Relaxed point defects in Y2Ge2O7 (Fd-3m)

Each is one defect in a periodic cell, named by the atoms that it adds and removes. Nearby atoms may have rearranged, and its site needn't be the most stable one. Unless it was free, the lattice is the bulk crystal's, which may come from another functional.

One O vacancy (Ge24O83Y24), relaxed in PBEsol:
131
Lattice="9.9076 -4.9538 4.9538 19.8152 0 0 14.8614 -4.9538 19.8152" pbc="T T T"
Ge 9.909 -0.001 0
O 21.012 -0.8 1.206
O 11.141 -0.778 1.251
O 3.747 -1.172 1.631
O 13.611 -1.257 1.725
Ge 4.947 -2.458 2.461
Y 9.925 -2.478 2.496
Ge 14.849 -2.493 2.499
Y 19.839 -2.451 2.484
O 23.522 -3.23 3.698
O 15.62 -1.258 3.735
O 5.716 -1.22 3.697
O 8.662 -1.237 3.714
O 18.566 -1.241 3.718
O 21.541 -1.198 3.675
O 13.65 -3.323 3.787
O 11.631 -1.279 3.756
O 11.103 -3.748 4.154
O 21.05 -3.704 4.178
Ge 22.288 -2.452 4.929
Y 24.753 -4.949 4.96
Y 7.418 -2.475 4.952
Y 17.338 -2.481 4.958
Ge 12.376 -2.594 5.07
O 9.121 -3.715 6.191
O 16.048 -3.717 6.194
O 19.035 -3.717 6.194
O 23.058 -3.716 6.193
O 25.999 -3.715 6.192
O 11.103 -1.677 6.225
O 21.05 -1.701 6.181
Ge 12.382 -4.827 7.304
Y 17.34 -4.952 7.429
Y 27.231 -4.956 7.433
Ge 9.873 -2.464 7.445
Ge 19.816 -2.477 7.432
Y 24.753 -2.483 7.426
Ge 22.286 -4.979 7.456
Y 14.984 -2.397 7.514
O 11.104 -3.683 8.231
O 21.048 -3.728 8.208
O 13.654 -4.108 8.602
O 23.519 -4.202 8.688
O 8.636 -3.249 8.665
O 18.58 -3.245 8.672
O 16.125 -3.709 9.146
O 25.987 -3.727 9.141
Y 19.832 -4.973 9.909
Ge 24.757 -4.976 9.923
Y 29.747 -4.961 9.881
Ge 14.854 -4.938 9.889
Y 12.382 -2.478 9.891
Y 22.285 -2.48 9.912
Ge 27.227 -2.481 9.904
O 33.429 -6.174 10.661
O 23.558 -6.264 10.754
O 16.083 -5.718 11.138
O 11.153 -3.721 11.137
O 14.083 -3.704 11.128
O 28.021 -3.712 11.143
O 26.029 -5.72 11.152
O 18.116 -3.712 11.158
O 21.05 -3.715 11.153
O 23.983 -3.739 11.156
O 18.546 -6.193 11.616
O 28.486 -6.195 11.615
Y 12.385 -4.954 12.38
Ge 17.324 -4.953 12.384
Y 22.282 -4.968 12.388
Ge 27.263 -4.94 12.383
O 16.093 -3.715 13.154
O 26.005 -3.721 13.156
O 16.548 -6.194 13.62
O 20.566 -6.179 13.638
O 23.538 -6.173 13.641
O 26.493 -6.184 13.635
O 30.498 -6.194 13.621
O 33.43 -6.198 13.621
O 18.562 -4.18 13.635
O 28.491 -4.18 13.619
O 11.151 -3.717 14.085
O 21.04 -3.711 14.1
Ge 27.268 -7.431 14.882
Y 14.858 -4.966 14.867
Ge 19.803 -4.954 14.871
Y 24.749 -4.918 14.881
Ge 29.727 -4.948 14.859
O 18.564 -6.197 15.633
O 28.489 -6.183 15.64
O 26.012 -6.654 16.102
O 35.901 -6.669 16.095
O 21.051 -5.725 16.106
O 30.955 -5.723 16.099
O 23.537 -6.188 16.565
O 33.424 -6.204 16.564
Y 19.795 -7.45 17.303
Ge 24.773 -7.429 17.333
Ge 34.664 -7.441 17.338
Ge 22.309 -4.952 17.324
Ge 32.185 -4.954 17.338
Y 27.246 -4.949 17.339
Y 29.72 -7.436 17.351
Y 17.328 -4.958 17.353
O 23.535 -8.209 18.567
O 33.425 -8.202 18.581
O 18.584 -6.21 18.558
O 21.539 -6.204 18.568
O 25.545 -6.19 18.579
O 28.477 -6.191 18.582
O 31.41 -6.19 18.579
O 35.427 -6.207 18.564
Y 19.938 -5.037 19.735
Ge 22.314 -7.451 19.815
Y 27.239 -7.435 19.819
Ge 32.18 -7.427 19.819
Y 37.151 -7.414 19.816
Ge 34.642 -4.968 19.802
O 23.534 -6.195 20.583
O 33.405 -6.188 20.587
O 38.853 -8.651 21.043
O 21.079 -6.669 21.047
O 23.07 -8.681 21.051
O 26.004 -8.676 21.053
O 28.936 -8.679 21.077
O 32.974 -8.666 21.051
O 35.922 -8.66 21.059
O 30.941 -6.665 21.065
O 30.982 -8.675 23.059
O 40.852 -8.661 23.057
O 23.5 -9.139 23.532
O 33.439 -9.138 23.534
